WInCl6 (F-43m)

WInCl6 was modelled from WTlCl6 (R3m; itself a constructed crystal) by replacing Tl by In.

How was it computed?
Our DFT code relaxed the cell in r2SCAN, with our DFT code's soft PAW datasets, plane waves to 500 eV, Gaussian smearing of 0.1 eV. That geometry also served for the hybrid HSE06 (our DFT code). A copy was also relaxed with PBEsol (our DFT code) and the machine-learned potential PET-MAD-S 1.6.

Computing times, on virtual CPUs of a shared AMD EPYC server
Method | k-points | One run
r2SCAN (our DFT code) | 7×7×7 | 45 s on 1 CPU
r2SCAN (VASP) | 7×7×7 | not given
PBEsol (our DFT code) | 7×7×7 | 23 s on 1 CPU
revTPSS (VASP) | 7×7×7 | not given
HSE06 (our DFT code) | 6×6×6 | 47 s on 6 CPUs
PET-MAD-S 1.6 | n/a | under 1 s on 1 CPU
One run is the wall time to compute the 8-atom cell from scratch, at fixed geometry with those k-points, plus any analysis of its bands, orbitals and charges, which differs between methods.

A machine-learned potential finds that this structure, once disturbed, distorts and gains at least 26 meV per atom. HSE06 tends to make a metal's bands too wide and its moments too large, so a GGA is often nearer to measurement. The density of states is a broadened average over interpolated bands, and can be 20% or more from the value at the Fermi level itself.

Where are the atoms?
Cubic, F-43m (No. 216), with a = 9.763 Å
Cl 24f (0, 0, 0.238)
W 4a (0, 0, 0)
In 4c (1/4, 1/4, 1/4)

What does the calculation predict?
Property | Method and value
Formation energy (eV/atom) | r2SCAN gives −1.025, PBEsol gives −0.901, PET-MAD-S 1.6 gives −1.028
Volume per atom (Å³) | r2SCAN gives 29.08, PBEsol gives 27.61, PET-MAD-S 1.6 gives 28.78
Density of states at E_F (states/eV per atom) | r2SCAN gives 1.08, HSE06 gives 0.97, PBEsol gives 0.94
Highest phonon at Γ (cm⁻¹) | PBEsol gives 384, PET-MAD-S 1.6 gives 380

It has no band gap in r2SCAN, and the states at the Fermi level are mainly W d and Cl p. It has none in HSE06 either. LDA in the program GPAW disagrees on the volume per atom, giving 25.13 Å³.

What is known of its stability?
At 0 K, PBEsol finds it unstable, with imaginary vibration at the zone centre (down to 31i cm⁻¹).